Relaxed structures from a DFT study of Si5H12 adsorbed on α-cristobalite SiO2(101) with 4.9 single silanols per nm²

They can include metastable forms and reference structures, such as a clean host or a free molecule. Learned potentials proposed many of the starting structures, and made any amorphous part.

A slab (H28O64Si37), relaxed in r2SCAN+rVV10 with the first 40 atoms held:
129
Lattice="12.8567 0 0 -2.0524 12.6918 0 0 0 29" pbc="T T F"
H 7.08 2.814 5
H 3.353 5.987 5
H -0.375 9.16 5
H 8.755 12.333 5
H 1.73 0.184 5.474
H 10.859 3.357 5.474
H 7.132 6.53 5.474
H 3.405 9.703 5.474
O 5.86 1.102 6.332
O 2.133 4.275 6.332
O 11.262 7.448 6.332
O 7.535 10.621 6.332
Si 6.589 2.542 6.355
Si 2.862 5.715 6.355
Si -0.866 8.888 6.355
Si 8.264 12.061 6.355
Si 2.254 0.294 6.843
O 9.267 0.518 6.773
Si 11.383 3.467 6.843
O 5.539 3.691 6.773
Si 7.656 6.64 6.843
O 1.812 6.864 6.773
Si 3.929 9.813 6.843
O 10.941 10.037 6.773
O 0 2.816 6.898
O 9.129 5.989 6.898
O 5.402 9.162 6.898
O 1.675 12.335 6.898
Si 5.232 0.017 7.345
O 2.383 1.84 7.29
Si 1.505 3.19 7.345
O 11.512 5.013 7.29
Si 10.634 6.363 7.345
O 7.785 8.186 7.29
Si 6.907 9.536 7.345
O 4.058 11.358 7.29
O 7.806 2.577 7.414
O 4.078 5.75 7.414
O 0.351 8.923 7.414
O 9.48 12.096 7.414
Si 9.105 1.718 7.853
O 10.407 2.674 7.864
Si 5.379 4.892 7.853
O 6.68 5.849 7.863
Si 1.65 8.065 7.853
O 2.953 9.019 7.864
Si 10.78 11.238 7.853
O -0.775 12.194 7.863
O 5.253 0.66 8.822
O 1.517 3.832 8.824
O 10.651 7.001 8.826
O 6.922 10.175 8.826
O 8.912 1.137 9.348
O 5.202 4.32 9.354
O 1.446 7.5 9.352
O 10.591 10.667 9.353
O 0.042 2.182 10.24
O 5.451 8.53 10.247
O 1.732 11.693 10.233
Si 4.572 0.417 10.258
Si 0.837 3.593 10.262
O 9.177 5.357 10.251
Si 9.973 6.769 10.267
Si 6.249 9.94 10.27
O 3.556 1.629 10.583
O -0.168 4.81 10.6
O 8.965 7.986 10.595
O 5.238 11.155 10.604
Si 9.379 1.357 10.884
Si 5.658 4.541 10.894
Si 1.918 7.712 10.888
Si 11.056 10.884 10.89
O 10.848 0.746 11.142
O 3.387 7.094 11.122
O -0.329 10.277 11.146
O 9.5 2.926 11.24
O 7.126 3.94 11.177
O 5.763 6.109 11.263
O 2.043 9.277 11.268
O -1.681 12.452 11.258
O 5.728 0.44 11.388
Si 12.392 1.135 11.379
O 1.999 3.603 11.387
Si 8.681 4.306 11.389
O 11.129 6.784 11.399
Si 4.928 7.485 11.377
O 7.406 9.956 11.4
Si 1.217 10.659 11.38
Si 3.328 2.75 11.731
Si 5.001 12.278 11.75
O 8.321 0.586 11.835
O 4.592 3.754 11.824
Si -0.4 5.929 11.751
O 0.866 6.931 11.837
Si 8.733 9.1 11.752
O 9.998 10.104 11.834
O -0.243 1.818 12.842
O 5.124 8.17 12.842
O 1.443 11.359 12.835
O 8.944 4.964 12.856
H 0.655 1.771 13.197
O 3.003 2.024 13.155
H 9.857 4.922 13.175
O -0.746 5.212 13.172
H 5.994 8.052 13.246
O 8.402 8.375 13.17
H 2.343 11.32 13.187
O 4.649 11.567 13.172
H 3.354 1.138 13.3
H 8.792 7.51 13.337
H -0.307 4.381 13.38
H 5.051 10.712 13.359
H 6.158 2.186 13.631
H 2.846 5.111 13.617
H 6.565 5.971 13.983
Si 5.768 2.073 15.058
Si 2.795 4.774 15.063
H 4.808 0.945 15.203
H 1.733 3.755 15.279
Si 6.4 5.787 15.448
H 2.416 6.003 15.809
H 6.977 1.75 15.859
Si 4.872 4.072 15.879
H 7.731 5.481 16.032
H 5.914 7.07 16.023
Si 4.686 3.875 18.201
H 3.73 2.795 18.557
H 6.007 3.551 18.799
H 4.197 5.149 18.79

A slab (H28O64Si37), relaxed in r2SCAN+rVV10 with the first 40 atoms held:
129
Lattice="12.8567 0 0 -2.0524 12.6918 0 0 0 29" pbc="T T F"
H 7.08 2.814 5
H 3.353 5.987 5
H -0.375 9.16 5
H 8.755 12.333 5
H 1.73 0.184 5.474
H 10.859 3.357 5.474
H 7.132 6.53 5.474
H 3.405 9.703 5.474
O 5.86 1.102 6.332
O 2.133 4.275 6.332
O 11.262 7.448 6.332
O 7.535 10.621 6.332
Si 6.589 2.542 6.355
Si 2.862 5.715 6.355
Si -0.866 8.888 6.355
Si 8.264 12.061 6.355
Si 2.254 0.294 6.843
O 9.267 0.518 6.773
Si 11.383 3.467 6.843
O 5.539 3.691 6.773
Si 7.656 6.64 6.843
O 1.812 6.864 6.773
Si 3.929 9.813 6.843
O 10.941 10.037 6.773
O 0 2.816 6.898
O 9.129 5.989 6.898
O 5.402 9.162 6.898
O 1.675 12.335 6.898
Si 5.232 0.017 7.345
O 2.383 1.84 7.29
Si 1.505 3.19 7.345
O 11.512 5.013 7.29
Si 10.634 6.363 7.345
O 7.785 8.186 7.29
Si 6.907 9.536 7.345
O 4.058 11.358 7.29
O 7.806 2.577 7.414
O 4.078 5.75 7.414
O 0.351 8.923 7.414
O 9.48 12.096 7.414
Si 9.105 1.718 7.853
O 10.407 2.674 7.864
Si 5.379 4.893 7.853
O 6.68 5.849 7.863
Si 1.649 8.065 7.853
O 2.953 9.019 7.864
Si 10.78 11.238 7.853
O -0.775 12.194 7.863
O 5.251 0.66 8.822
O 1.518 3.832 8.823
O 10.651 7.001 8.826
O 6.922 10.174 8.827
O 8.913 1.137 9.348
O 5.202 4.321 9.354
O 1.445 7.499 9.351
O 10.592 10.667 9.353
O 0.041 2.183 10.239
O 5.449 8.532 10.249
O 1.731 11.694 10.236
Si 4.571 0.418 10.259
Si 0.837 3.594 10.261
O 9.176 5.36 10.251
Si 9.973 6.77 10.267
Si 6.248 9.941 10.27
O 3.556 1.63 10.585
O -0.169 4.811 10.596
O 8.966 7.988 10.595
O 5.239 11.157 10.604
Si 9.379 1.359 10.885
Si 5.658 4.543 10.894
Si 1.917 7.71 10.887
Si 11.056 10.886 10.891
O 10.848 0.747 11.144
O 3.386 7.092 11.12
O -0.33 10.278 11.149
O 9.5 2.928 11.239
O 7.126 3.941 11.178
O 5.763 6.111 11.263
O 2.042 9.275 11.266
O -1.681 12.454 11.257
O 5.727 0.441 11.389
Si 12.392 1.137 11.379
O 1.997 3.603 11.388
Si 8.68 4.308 11.389
O 11.129 6.785 11.399
Si 4.925 7.485 11.377
O 7.405 9.956 11.401
Si 1.217 10.658 11.381
Si 3.327 2.752 11.731
Si -0.401 5.928 11.749
Si 5.001 12.279 11.749
O 8.32 0.589 11.835
O 4.591 3.756 11.823
O 0.865 6.93 11.836
Si 8.733 9.101 11.752
O 9.997 10.108 11.834
O -0.241 1.821 12.841
O 5.117 8.17 12.844
O 1.446 11.354 12.837
O 8.942 4.965 12.856
H 0.656 1.773 13.197
O 3.003 2.03 13.157
H 9.855 4.924 13.176
O -0.746 5.206 13.168
O 8.407 8.378 13.172
H 2.346 11.314 13.188
O 4.65 11.569 13.172
H 3.362 1.148 13.309
H 8.794 7.511 13.337
H 5.982 8.045 13.255
H -0.321 4.364 13.363
H 5.054 10.715 13.361
H 6.166 2.196 13.626
H 2.84 5.107 13.622
H 6.578 5.99 13.993
Si 5.773 2.08 15.052
Si 2.799 4.781 15.07
H 4.807 0.957 15.194
H 1.739 3.764 15.301
Si 6.407 5.797 15.456
H 2.427 6.015 15.81
H 6.981 1.75 15.852
Si 4.88 4.079 15.878
H 7.738 5.492 16.042
H 5.917 7.077 16.034
Si 4.699 3.875 18.2
H 3.756 2.783 18.555
H 6.024 3.564 18.794
H 4.198 5.142 18.791

A slab (H28O64Si37), relaxed in r2SCAN+rVV10 with the first 40 atoms held:
129
Lattice="12.8567 0 0 -2.0524 12.6918 0 0 0 29" pbc="T T F"
H 7.08 2.814 5
H 3.353 5.987 5
H -0.375 9.16 5
H 8.755 12.333 5
H 1.73 0.184 5.474
H 10.859 3.357 5.474
H 7.132 6.53 5.474
H 3.405 9.703 5.474
O 5.86 1.102 6.332
O 2.133 4.275 6.332
O 11.262 7.448 6.332
O 7.535 10.621 6.332
Si 6.589 2.542 6.355
Si 2.862 5.715 6.355
Si -0.866 8.888 6.355
Si 8.264 12.061 6.355
Si 2.254 0.294 6.843
O 9.267 0.518 6.773
Si 11.383 3.467 6.843
O 5.539 3.691 6.773
Si 7.656 6.64 6.843
O 1.812 6.864 6.773
Si 3.929 9.813 6.843
O 10.941 10.037 6.773
O 0 2.816 6.898
O 9.129 5.989 6.898
O 5.402 9.162 6.898
O 1.675 12.335 6.898
Si 5.232 0.017 7.345
O 2.383 1.84 7.29
Si 1.505 3.19 7.345
O 11.512 5.013 7.29
Si 10.634 6.363 7.345
O 7.785 8.186 7.29
Si 6.907 9.536 7.345
O 4.058 11.358 7.29
O 7.806 2.577 7.414
O 4.078 5.75 7.414
O 0.351 8.923 7.414
O 9.48 12.096 7.414
Si 9.104 1.718 7.852
O 10.407 2.673 7.864
Si 5.379 4.891 7.853
O 6.679 5.848 7.864
Si 1.652 8.067 7.854
O 2.954 9.021 7.863
Si 10.779 11.237 7.853
O -0.775 12.193 7.863
O 5.272 0.663 8.817
O 1.505 3.816 8.835
O 10.651 7.001 8.825
O 6.925 10.186 8.821
O 8.895 1.141 9.346
O 10.585 10.658 9.349
O 5.193 4.314 9.352
O 1.469 7.512 9.361
Si 4.577 0.415 10.243
O 5.484 8.517 10.236
O 1.729 11.696 10.205
O 0.044 2.188 10.294
Si 0.847 3.594 10.291
O 9.199 5.342 10.255
Si 9.98 6.76 10.268
Si 6.256 9.941 10.263
O 3.558 1.629 10.548
O -0.139 4.823 10.642
O 8.961 7.97 10.597
O 5.231 11.14 10.606
Si 9.373 1.345 10.881
Si 5.664 4.525 10.889
Si 1.942 7.735 10.896
Si 11.057 10.874 10.884
O 10.837 0.714 11.106
O 7.135 3.923 11.149
O 3.412 7.126 11.149
O -0.324 10.27 11.128
O 9.507 2.91 11.255
O 5.771 6.092 11.258
O 2.059 9.302 11.278
O -1.683 12.44 11.252
O 5.719 0.428 11.386
Si 12.372 1.113 11.395
O 2.022 3.595 11.408
Si 8.685 4.292 11.387
O 11.14 6.792 11.394
Si 4.964 7.483 11.378
O 7.419 9.966 11.388
Si 1.215 10.674 11.362
Si 3.347 2.724 11.722
Si 8.734 9.095 11.743
Si 4.994 12.268 11.749
O 8.313 0.575 11.832
O 4.611 3.728 11.828
Si -0.382 5.961 11.772
O 0.889 6.959 11.845
O 10.011 10.082 11.834
O 5.215 8.17 12.837
O 1.423 11.41 12.806
O 12.519 1.735 12.886
O 8.917 4.961 12.855
O 3.068 1.941 13.126
H 3.273 0.996 13.154
H 9.815 4.895 13.209
O -0.743 5.307 13.215
H 6.13 8.145 13.154
O 8.367 8.377 13.159
H 2.314 11.363 13.18
O 4.642 11.558 13.171
H 0.545 1.757 13.273
H 8.776 7.528 13.355
H 5.04 10.701 13.357
H -0.127 4.688 13.622
H 3.648 5.714 13.724
H 6.031 2.064 13.819
H 6.001 5.535 14.282
H 1.361 3.764 14.501
Si 4.62 5.547 14.834
H 4.704 0.523 15.129
Si 5.495 1.782 15.174
H 1.544 1.694 15.702
Si 1.88 3.14 15.754
H 4.486 6.702 15.758
Si 4.174 3.546 15.972
H 6.64 1.57 16.098
H 1.127 3.753 16.88
Si 4.647 3.858 18.238
H 6.075 4.229 18.414
H 3.801 4.942 18.799
H 4.389 2.612 19.006

A slab (H28O64Si37), relaxed in r2SCAN+rVV10 with the first 40 atoms held:
129
Lattice="12.8567 0 0 -2.0524 12.6918 0 0 0 29" pbc="T T F"
H 7.08 2.814 5
H 3.353 5.987 5
H -0.375 9.16 5
H 8.755 12.333 5
H 1.73 0.184 5.474
H 10.859 3.357 5.474
H 7.132 6.53 5.474
H 3.405 9.703 5.474
O 5.86 1.102 6.332
O 2.133 4.275 6.332
O 11.262 7.448 6.332
O 7.535 10.621 6.332
Si 6.589 2.542 6.355
Si 2.862 5.715 6.355
Si -0.866 8.888 6.355
Si 8.264 12.061 6.355
Si 2.254 0.294 6.843
O 9.267 0.518 6.773
Si 11.383 3.467 6.843
O 5.539 3.691 6.773
Si 7.656 6.64 6.843
O 1.812 6.864 6.773
Si 3.929 9.813 6.843
O 10.941 10.037 6.773
O 0 2.816 6.898
O 9.129 5.989 6.898
O 5.402 9.162 6.898
O 1.675 12.335 6.898
Si 5.232 0.017 7.345
O 2.383 1.84 7.29
Si 1.505 3.19 7.345
O 11.512 5.013 7.29
Si 10.634 6.363 7.345
O 7.785 8.186 7.29
Si 6.907 9.536 7.345
O 4.058 11.358 7.29
O 7.806 2.577 7.414
O 4.078 5.75 7.414
O 0.351 8.923 7.414
O 9.48 12.096 7.414
Si 9.106 1.719 7.853
O 10.408 2.675 7.863
Si 5.378 4.891 7.852
O 6.679 5.848 7.863
Si 1.65 8.064 7.853
O 2.952 9.021 7.864
Si 10.781 11.238 7.85
O -0.775 12.195 7.864
O 5.251 0.661 8.823
O 1.521 3.835 8.823
O 10.658 7.006 8.823
O 6.904 10.176 8.827
O 5.189 4.308 9.347
O 1.459 7.485 9.349
O 10.595 10.658 9.347
O 8.923 1.15 9.354
O 9.18 5.365 10.239
Si 4.574 0.432 10.264
O 0.053 2.196 10.252
Si 0.846 3.608 10.265
Si 9.976 6.774 10.26
O 5.441 8.544 10.278
Si 6.237 9.953 10.277
O 1.737 11.707 10.252
O 3.558 1.645 10.588
O -0.165 4.823 10.595
O 8.965 7.993 10.579
O 5.243 11.178 10.624
Si 9.394 1.379 10.888
Si 5.66 4.532 10.882
Si 1.929 7.702 10.885
Si 11.071 10.887 10.878
O 7.13 3.923 11.138
O 3.393 7.081 11.141
O -0.318 10.279 11.14
O 10.859 0.762 11.152
O 9.517 2.947 11.249
O 5.779 6.102 11.232
O 2.057 9.272 11.24
O -1.672 12.456 11.233
O 5.729 0.46 11.396
Si 12.408 1.14 11.382
O 2.006 3.628 11.393
Si 8.673 4.317 11.376
O 11.127 6.796 11.397
Si 4.937 7.47 11.393
O 7.413 9.969 11.388
Si 1.232 10.649 11.379
Si 3.329 2.763 11.741
Si -0.403 5.939 11.749
Si 8.74 9.113 11.727
O 8.333 0.613 11.839
O 4.603 3.755 11.832
O 0.865 6.939 11.836
O 10.011 10.108 11.824
Si 5.009 12.311 11.762
O 8.891 5.001 12.839
O -0.211 1.797 12.854
O 5.142 8.099 12.876
O 1.468 11.306 12.852
H 0.696 1.751 13.187
O 2.973 2.04 13.157
H 9.79 4.963 13.194
O -0.752 5.216 13.165
H 6.043 8.099 13.223
O 8.415 8.389 13.153
H 2.371 11.249 13.194
O 4.647 11.642 13.199
H 8.814 7.526 13.317
H 3.409 1.207 13.361
H -0.338 4.368 13.353
H 5.24 10.984 13.578
H 8.248 11.542 13.574
H -0.863 9.31 13.907
H -1.254 11.699 14.075
Si -1.143 10.43 14.839
H 6.713 10.274 14.922
Si 7.927 11.143 14.966
H 9.946 6.997 15.11
H 7.564 12.369 15.723
H -0.016 10.549 15.8
Si 9.717 10.049 16.012
Si 9.33 7.752 16.236
H 7.874 7.456 16.252
H 9.933 7.238 17.493
H 10.222 12.434 18.037
Si 9.926 10.982 18.143
H 11.029 10.325 18.891
H 8.667 10.817 18.915
